Relaxed structures: K0.5Na0.5TaO3/SrTiO3 on SrTiO3(001)

Each layer is strained to the substrate's lattice, and an alloy is one ordered cell. In a superlattice, the layers' middles were held while the interfaces relaxed.

A superlattice of the two layers (K5Na6O72Sr13Ta11Ti13), relaxed in r2SCAN:
120
Lattice="5.524 0 0 0 5.524 0 0 -0.0001 47.3125" pbc="T T T"
O 4.218 4.048 0.009
Ti 2.768 2.754 0.072
Ta 0.001 5.515 0.058
O 0.032 -0.001 2.01
Na 0.002 2.755 2.004
O 2.715 2.758 1.996
K 2.765 5.519 1.961
O 1.512 1.24 4.003
O 4.302 1.537 3.974
Ta 2.757 2.757 3.971
O 1.213 3.979 4.013
O 4.009 4.274 3.974
Ta 0 5.52 4.017
O 5.514 0.004 5.989
O 2.772 2.76 5.985
Na 5.519 2.755 5.988
K 2.762 5.52 5.986
Ta 0 0 7.979
O 4.016 1.254 7.978
O 1.226 1.536 7.979
Ta 2.762 2.762 7.979
O 4.298 3.988 7.978
O 1.508 4.27 7.979
O 0 0 9.973
K 2.762 0 9.973
Na 0 2.762 9.973
O 2.762 2.762 9.973
Ta 0 0 11.968
O 1.508 1.254 11.968
O 4.298 1.536 11.968
Ta 2.762 2.762 11.968
O 1.226 3.988 11.968
O 4.016 4.27 11.968
O 0 0 13.962
K 2.762 0 13.962
Na 0 2.762 13.962
O 2.762 2.762 13.962
O 1.505 4.268 15.932
O 4.025 1.264 15.972
O 1.23 1.531 15.956
Ta 2.76 2.765 15.959
O 4.291 3.994 15.965
Ta 0.003 5.523 15.959
K 2.767 0.008 17.931
Na 0.026 2.786 17.92
O 2.709 2.783 17.953
O 0.033 5.484 17.952
O 4.38 1.617 19.844
Ta 0.002 0.01 19.958
O 1.617 1.164 20.021
Ta 2.777 2.764 19.959
O 1.187 3.948 20.016
O 3.925 4.379 19.985
O 5.446 0.061 21.908
O 2.866 2.725 21.908
Na 5.509 2.75 22.115
Sr 2.767 5.52 22.082
O 1.404 4.17 23.815
Ti 0.004 0 23.906
O 1.371 1.392 23.865
Ti 2.756 2.758 23.906
O 4.146 4.14 23.95
O 4.106 1.349 23.992
O 2.66 2.788 25.843
Sr 5.519 2.763 25.814
O 0.102 5.501 25.843
Sr 2.761 0 25.853
O 4.161 1.399 27.706
O 4.127 4.161 27.728
Ti 2.763 2.764 27.799
Ti 5.521 5.522 27.799
O 1.4 1.364 27.864
O 1.365 4.127 27.886
O 5.406 0.008 29.747
Sr 0.002 2.759 29.743
O 2.88 2.756 29.747
Sr 2.759 5.523 29.748
O 1.38 1.382 31.611
O 1.382 4.144 31.611
Ti 0 0 31.699
Ti 2.762 2.762 31.699
O 4.142 1.38 31.787
O 4.144 4.142 31.787
O 0.124 0 33.651
Sr 2.764 0 33.651
O 2.638 2.762 33.651
Sr 5.522 2.762 33.651
O 4.142 1.38 35.514
O 4.144 4.142 35.514
Ti 0 0 35.603
Ti 2.762 2.762 35.603
O 1.38 1.382 35.691
O 1.382 4.144 35.691
Sr 2.76 0 37.554
O 5.4 0 37.554
Sr 0.002 2.762 37.554
O 2.886 2.762 37.554
O 1.359 1.4 39.421
O 1.401 4.165 39.424
Ti 5.522 0 39.49
Ti 2.765 2.761 39.517
O 4.124 1.357 39.582
O 4.166 4.123 39.585
Sr 2.764 0 41.448
Sr 0.001 2.762 41.45
O 2.661 2.756 41.449
O 0.104 0.002 41.454
O 4.191 1.421 43.342
O 4.101 4.187 43.335
Ti 2.761 2.759 43.436
Ti 0.005 5.52 43.373
O 1.426 1.33 43.468
O 1.335 4.096 43.459
Sr 5.523 2.755 45.34
Sr 2.767 5.519 45.326
O 2.837 2.766 45.35
O 5.45 5.512 45.355
O 1.327 1.448 47.228
O 1.456 4.192 47.212
O 4.079 1.323 47.287
